Relaxed crystal structures

CaCdF4 (I41/amd), relaxed in r2SCAN:
{"group": "I4_1/amd", "origin": 2, "cell": {"a": 5.416, "c": 10.83}, "sites": [["Ca", "4a", 0, 0.75, 0.125], ["Cd", "4b", 0, 0.25, 0.375], ["F", "16f", 0.2511, 0, 0]]}

LiLuF4 (Pbcn), relaxed in r2SCAN:
{"group": "Pbcn", "cell": {"a": 5.499, "b": 14.339, "c": 5.245}, "sites": [["Lu", "4c", 0, 0.8022, 0.25], ["Li", "4c", 0, 0.0185, 0.25], ["F", "8d", 0.3039, 0.2108, 0.4979], ["F", "8d", 0.1167, 0.0812, 0.9692]]}

NaLuF4 (P4/nbm), relaxed in r2SCAN:
{"group": "P4/nbm", "origin": 2, "cell": {"a": 5.269, "c": 5.487}, "sites": [["Na", "2c", 0.75, 0.25, 0], ["Lu", "2b", 0.25, 0.25, 0.5], ["F", "8m", 0.0287, 0.9713, 0.2755]]}

NaLuF4 (C2/m), relaxed in r2SCAN:
{"group": "C2/m", "cell": {"a": 12.375, "b": 3.774, "c": 6.699, "beta": 100.82}, "sites": [["Na", "4i", 0.1342, 0, 0.3901], ["Lu", "4i", 0.3827, 0, 0.1352], ["F", "4i", 0.0547, 0, 0.7114], ["F", "4i", 0.1917, 0, 0.0336], ["F", "4i", 0.3191, 0, 0.4072], ["F", "4i", 0.4339, 0, 0.8323]]}

RbLuF4 (Pmma), relaxed in r2SCAN:
{"group": "Pmma", "cell": {"a": 6.924, "b": 4.261, "c": 7.242}, "sites": [["Lu", "2e", 0.25, 0, 0.0938], ["Rb", "2f", 0.25, 0.5, 0.638], ["F", "2e", 0.25, 0, 0.3838], ["F", "2f", 0.25, 0.5, 0.0693], ["F", "4i", 0.0616, 0, 0.8403]]}

RbLuF4 (P21/m), relaxed in r2SCAN:
{"group": "P2_1/m", "cell": {"a": 4.213, "b": 6.687, "c": 7.167, "beta": 96.06}, "sites": [["Rb", "2e", 0.1558, 0.25, 0.3873], ["Lu", "2e", 0.5644, 0.25, 0.9224], ["F", "2e", 0.0703, 0.25, 0.9935], ["F", "2e", 0.7019, 0.25, 0.6461], ["F", "4f", 0.3968, 0.5451, 0.8276]]}

RbLuF4 (P21/c), relaxed in r2SCAN:
{"group": "P2_1/c", "cell": {"a": 7.918, "b": 6.698, "c": 8.397, "beta": 116.05}, "sites": [["Rb", "4e", 0.112, 0.2122, 0.3815], ["Lu", "4e", 0.4232, 0.7464, 0.1795], ["F", "4e", 0.1462, 0.7249, 0.9726], ["F", "4e", 0.3234, 0.046, 0.1961], ["F", "4e", 0.332, 0.0439, 0.7333], ["F", "4e", 0.4932, 0.723, 0.9613]]}

NaLuF4 (P21/m), relaxed in r2SCAN:
{"group": "P2_1/m", "cell": {"a": 4.15, "b": 6.473, "c": 6.024, "beta": 90.54}, "sites": [["Na", "2e", 0.2955, 0.25, 0.4446], ["Lu", "2e", 0.6363, 0.25, 0.9438], ["F", "2e", 0.1201, 0.25, 1.0656], ["F", "2e", 0.8292, 0.25, 0.6234], ["F", "4f", 0.4041, 0.5174, 0.788]]}

LiLuF4 (I41/amd), relaxed in r2SCAN:
{"group": "I4_1/amd", "origin": 2, "cell": {"a": 6.83, "c": 6.481}, "sites": [["Lu", "4a", 0, 0.75, 0.125], ["Li", "4b", 0, 0.25, 0.375], ["F", "16h", 0, 0.4352, 0.1755]]}

LiLuF4 (P21/c), relaxed in r2SCAN:
{"group": "P2_1/n", "cell": {"a": 6.301, "b": 6.48, "c": 6.903, "beta": 105.86}, "sites": [["Lu", "4e", 0.2721, 0.1302, 0.0846], ["Li", "4e", 0.2809, 0.1301, 0.6205], ["F", "4e", 0.2618, 0.9711, 0.3711], ["F", "4e", 0.4114, 0.359, 0.5608], ["F", "4e", 0.491, 0.14, 0.8811], ["F", "4e", 0.0964, 0.2598, 0.7775]]}

LiLuF4 (P-42c), relaxed in r2SCAN:
{"group": "P-42c", "cell": {"a": 5.104, "c": 10.499}, "sites": [["Li", "2e", 0, 0, 0], ["Li", "2b", 0.5, 0, 0.25], ["Lu", "2f", 0.5, 0.5, 0], ["Lu", "2d", 0, 0.5, 0.25], ["F", "8n", 0.177, 0.2733, 0.0878], ["F", "8n", 0.3155, 0.7315, 0.1606]]}

RbLuF4 (Pnma), relaxed in r2SCAN:
{"group": "Pnma", "cell": {"a": 14.271, "b": 6.594, "c": 4.192}, "sites": [["Rb", "4c", 0.2008, 0.25, 0.1419], ["Lu", "4c", 0.0343, 0.75, 0.3995], ["F", "4c", 0.1685, 0.75, 0.1772], ["F", "4c", 1.0079, 0.25, 0.0895], ["F", "8d", 0.0881, 0.4636, 0.5819]]}
